Relaxed surfaces of Sc5Ga2Sb (I4/mcm)

Miller indices refer to the conventional cell with roughly a = 7.4 Å, c = 12.6 Å. A slab's termination, or an adsorbate's site, needn't be the most stable one. Unless it was free, the lattice is the bulk crystal's, which may come from another functional.

A (001) slab (8 Ga, 4 Sb and 20 Sc atoms, net moment 7.7 μB), relaxed in r2SCAN+rVV10 with the first 16 atoms held:
32
Lattice="7.3196 0 0 0 7.3196 0 0 0 26.2654" pbc="T T F"
Sc 0 0 10.625
Ga 2.693 0.967 10.625
Ga 6.353 2.693 10.625
Sc 3.66 3.66 10.625
Ga 0.967 4.626 10.625
Ga 4.626 6.353 10.625
Sc 4.837 1.177 12.466
Sc 1.177 2.482 12.466
Sc 6.142 4.837 12.466
Sc 2.482 6.142 12.466
Sb 0 0 13.799
Sb 3.66 3.66 13.799
Sc 2.482 1.177 15.132
Sc 6.142 2.482 15.132
Sc 1.177 4.837 15.132
Sc 4.837 6.142 15.132
Sb 0 0 7.59
Sb 3.66 3.66 7.59
Sc 4.939 1.279 8.765
Sc 1.279 2.381 8.765
Sc 6.04 4.939 8.765
Sc 2.381 6.04 8.765
Sc 0 0 17.005
Ga 4.603 0.943 17.001
Ga 0.943 2.717 17.001
Sc 3.66 3.66 17.005
Ga 6.377 4.603 17.001
Ga 2.717 6.377 17.001
Sc 2.396 1.263 18.776
Sc 6.056 2.396 18.776
Sc 1.263 4.923 18.776
Sc 4.923 6.056 18.776

A (001) slab (8 Ga, 4 Sb and 20 Sc atoms, net moment 7.9 μB), relaxed in r2SCAN+rVV10:
32
Lattice="7.3196 0 0 0 7.3196 0 0 0 27.5982" pbc="T T F"
Sb 0 0 7.576
Sc 2.345 1.255 8.825
Sc 6.064 2.345 8.825
Sc 1.255 4.975 8.825
Sc 4.975 6.064 8.825
Ga 4.585 0.943 10.604
Ga 0.943 2.735 10.604
Sc 3.66 3.66 10.581
Ga 6.377 4.585 10.604
Ga 2.735 6.377 10.604
Sc 0 0 10.666
Sc 2.488 1.179 12.479
Sc 6.14 2.488 12.479
Sc 1.179 4.832 12.479
Sc 4.832 6.14 12.479
Sb 0 0 13.805
Sb 3.66 3.66 13.793
Sc 4.839 1.172 15.12
Sc 1.172 2.481 15.12
Sc 6.148 4.839 15.12
Sc 2.481 6.148 15.12
Sc 3.66 3.66 16.932
Sc 0 0 17.017
Ga 2.717 0.925 16.994
Ga 6.394 2.717 16.994
Ga 0.925 4.602 16.994
Ga 4.602 6.394 16.994
Sc 4.915 1.315 18.773
Sc 1.315 2.405 18.773
Sc 6.004 4.915 18.773
Sc 2.405 6.004 18.773
Sb 3.66 3.66 20.022

A (105) slab (20 Ga, 10 Sb and 50 Sc atoms, net moment 21.2 μB), relaxed in r2SCAN+rVV10 with the first 34 atoms held:
80
Lattice="7.3196 0 0 -3.6598 19.3691 0 0 0 28.8505" pbc="T T F"
Ga 6.353 1.618 12.086
Sc -1.177 7.111 12.13
Sc 1.177 14.9 12.249
Sc 3.66 0.705 12.403
Sc 2.482 5.878 12.558
Sc -2.482 13.667 12.676
Ga -2.693 19.161 12.72
Sb 3.66 8.661 13.003
Sc 4.837 3.654 13.329
Ga 0.967 17.53 13.286
Sc 2.482 11.443 13.448
Sc 3.66 16.616 13.603
Sc 1.177 2.421 13.757
Sc -1.177 10.21 13.876
Ga -0.967 15.703 13.92
Sb 0 5.203 14.203
Sc 6.142 0.196 14.529
Ga 2.693 14.072 14.486
Sc 1.177 7.985 14.648
Sc 0 13.159 14.802
Sc -1.177 18.332 14.957
Sc 4.837 6.752 15.076
Ga 4.626 12.245 15.119
Sb 3.66 1.745 15.402
Ga 0.967 10.614 15.685
Sc 1.177 16.108 15.729
Sc 2.482 4.528 15.848
Sc 3.66 9.701 16.002
Sc -2.482 14.875 16.156
Sc 6.142 3.295 16.275
Ga -0.967 8.788 16.319
Sb 3.66 17.657 16.602
Ga 2.693 7.157 16.885
Sc 2.482 12.65 16.928
Sc 4.955 9.161 7.594
Sc 1.225 8.143 7.99
Ga 4.687 11.83 8.418
Sc 6.043 5.868 8.731
Sc 0.007 11.102 8.721
Ga 2.723 10.194 9.015
Sc 2.406 4.769 9.105
Ga -0.928 8.526 9.735
Sc -1.372 13.861 9.764
Sc 4.915 2.395 9.921
Sc 3.651 7.627 9.99
Sc 2.665 12.754 10.196
Sc 1.253 1.339 10.33
Ga 0.946 6.704 10.341
Sb 3.634 15.607 10.631
Ga 4.603 5.054 10.879
Sc 4.852 10.605 10.932
Sc 2.409 18.3 11.104
Sc -0.005 4.161 11.188
Sc 1.214 9.374 11.328
Ga 2.719 3.271 11.502
Sc -1.25 17.159 11.475
Sb 0.041 12.126 11.764
Sc 1.17 1.041 17.056
Sc -0.016 6.247 17.208
Sc -1.295 11.5 17.334
Ga 4.562 5.393 17.529
Sc 1.213 19.192 17.48
Sb -0.004 14.182 17.755
Ga 0.918 3.689 18.085
Sc 1.275 9.107 18.172
Sc -0.984 17.017 18.17
Sc 3.644 2.784 18.385
Sc 4.932 8.088 18.548
Ga 6.392 1.919 18.74
Sc 2.285 15.926 18.666
Sb 3.648 10.722 18.863
Ga 2.712 0.186 19.326
Sc 2.346 5.644 19.376
Sc 6.003 4.634 19.733
Sc 3.663 18.676 19.689
Ga 1.014 17.946 19.977
Sb -0.011 7.253 20.074
Sc 1.3 2.238 20.442
Sc 4.881 1.221 20.86
Sb 3.629 3.81 21.29

A (114) slab (16 Ga, 8 Sb and 40 Sc atoms, net moment 15.1 μB), relaxed in r2SCAN+rVV10:
64
Lattice="10.3514 0 0 5.1757 12.1434 0 0 0 25.7243" pbc="T T F"
Ga 11.831 6.65 7.708
Sc 7.708 2.894 7.863
Ga 7.713 5.588 8.235
Sc 12.968 8.953 8.485
Sc 0.792 1.268 8.68
Sc 4.388 1.281 8.679
Sc 10.354 4.459 8.654
Sc 5.089 4.553 8.68
Sb 5.141 10.54 8.805
Sb 10.43 10.55 8.801
Sc 9.526 7.599 8.961
Sc 6.145 7.66 9.104
Ga 2.561 3.38 9.248
Sc 12.939 11.997 9.592
Sc 12.925 6.22 10.077
Ga 6.373 2.28 10.175
Ga 9.123 2.264 10.158
Sc 7.794 10.411 10.317
Ga 2.591 1.026 10.837
Sc 7.753 4.602 10.891
Sc 4.302 9.003 11.318
Sc 11.234 8.981 11.288
Sc 0.017 0.021 11.498
Sc 5.159 0.031 11.512
Sb 5.202 6.069 11.528
Sb 10.323 6.064 11.543
Sc 4.183 3.231 11.674
Sc 11.314 3.198 11.68
Sc 7.78 7.58 12.091
Ga 12.939 11.122 12.191
Sc 7.767 1.792 12.567
Ga 6.433 9.934 12.857
Ga 9.094 9.941 12.867
Sc 2.585 5.94 13.157
Ga 12.94 8.753 13.533
Sc 2.571 0.152 13.634
Sc 9.389 4.533 14.044
Sc 6.168 4.501 14.051
Sb 5.149 1.663 14.196
Sb 10.38 1.667 14.181
Sc 5.192 7.7 14.213
Sc 10.334 7.711 14.226
Sc 11.225 10.872 14.406
Sc 14.645 10.894 14.436
Sc 2.599 3.13 14.833
Ga 7.76 6.706 14.887
Sc 7.734 9.464 15.408
Ga 3.978 5.451 15.549
Sc 7.777 1.512 15.648
Ga 11.58 5.467 15.566
Sc 12.939 7.878 16.132
Ga 7.791 4.352 16.476
Sc 4.206 0.071 16.62
Sc 0.825 0.133 16.763
Sb 5.098 9.324 16.923
Sb 10.386 9.335 16.919
Sc 5.262 3.178 17.044
Sc 5.964 6.451 17.045
Sc 9.56 6.463 17.045
Sc 10.349 3.273 17.071
Sc 12.91 10.922 17.239
Ga 2.638 2.144 17.49
Sc 2.644 4.838 17.861
Ga 8.872 1.082 18.017

A (102) slab (20 Ga, 10 Sb and 50 Sc atoms, net moment 20 μB), relaxed in r2SCAN+rVV10:
80
Lattice="7.3196 0 0 0 19.3791 0 0 0 25.7592" pbc="T T F"
Ga 4.717 0.496 7.435
Ga 2.602 10.185 7.435
Sc 2.333 7.409 7.592
Sc 4.987 17.099 7.592
Sc 5.969 2.887 7.929
Sc 1.351 12.577 7.929
Sc 7.267 9.632 7.972
Sc 0.052 19.322 7.972
Sb 3.624 4.8 8.095
Sb 3.696 14.489 8.095
Sc 6.027 6.543 8.377
Sc 1.292 16.233 8.377
Ga 4.56 8.901 8.6
Ga 2.759 18.59 8.6
Sc 2.685 2.009 8.759
Sc 4.634 11.698 8.759
Sc 1.178 4.793 9.875
Ga 0.873 7.626 9.856
Sc 6.142 14.482 9.875
Ga 6.447 17.315 9.856
Sc 4.902 0.306 10.227
Sc 2.417 9.996 10.227
Sb 0.065 2.045 10.436
Sb 7.254 11.734 10.436
Sc 3.613 6.908 10.466
Sc 3.707 16.598 10.466
Sc 4.865 3.834 10.686
Sc 2.455 13.524 10.686
Ga 6.328 6.19 11.128
Sc 6.059 9.026 11.056
Ga 0.991 15.88 11.128
Sc 1.26 18.716 11.056
Sc 2.509 2.064 12.245
Sc 4.811 11.753 12.245
Ga 2.683 4.894 12.254
Ga 4.636 14.584 12.254
Sc 1.119 7.255 12.658
Sc 6.201 16.945 12.658
Sc 0 4.16 12.88
Sb 3.608 9.005 12.88
Sc 0 13.85 12.88
Sb 3.711 18.695 12.88
Sc 6.201 1.065 13.101
Sc 1.119 10.755 13.101
Ga 4.636 3.427 13.505
Sc 4.811 6.257 13.514
Ga 2.683 13.116 13.505
Sc 2.509 15.946 13.514
Ga 0.991 2.13 14.631
Ga 6.328 11.82 14.631
Sc 6.059 8.984 14.703
Sc 1.26 18.674 14.703
Sc 2.455 4.486 15.073
Sc 4.865 14.176 15.073
Sc 3.707 1.412 15.293
Sb 7.254 6.276 15.323
Sc 3.613 11.102 15.293
Sb 0.065 15.965 15.323
Sc 2.417 8.014 15.533
Sc 4.902 17.704 15.533
Ga 6.447 0.695 15.904
Sc 6.142 3.528 15.884
Ga 0.873 10.384 15.904
Sc 1.178 13.217 15.884
Sc 4.634 6.312 17
Sc 2.685 16.001 17
Ga 4.56 9.109 17.159
Ga 2.759 18.799 17.159
Sc 1.292 1.777 17.382
Sc 6.027 11.467 17.382
Sb 3.696 3.521 17.664
Sb 3.624 13.21 17.664
Sc 1.351 5.433 17.83
Sc 7.267 8.378 17.787
Sc 5.969 15.123 17.83
Sc 0.052 18.067 17.787
Sc 4.987 0.911 18.167
Sc 2.333 10.601 18.167
Ga 2.602 7.825 18.324
Ga 4.717 17.514 18.324
